Relaxed surfaces of Ti3C2O2 (R-3m)

Miller indices refer to the conventional cell with roughly a = 3.0 Å, c = 28.1 Å. A slab's termination, or an adsorbate's site, needn't be the most stable one. Unless it was free, the lattice is the bulk crystal's, which may come from another functional.

A (0001) slab (4 C, 4 O and 6 Ti atoms), relaxed in r2SCAN:
14
Lattice="3.0323 0 0 -1.5162 2.6261 0 0 0 31.1438" pbc="T T F"
O 0 0 7.349
Ti 1.516 0.875 8.239
C 0 1.751 9.551
Ti 0 0 10.805
C 1.516 0.875 12.058
Ti 0 1.751 13.372
O 0 0 14.258
O 0 1.751 16.886
Ti 0 0 17.772
C 1.516 0.875 19.086
Ti 0 1.751 20.339
C 0 0 21.593
Ti 1.516 0.875 22.905
O 0 1.751 23.795
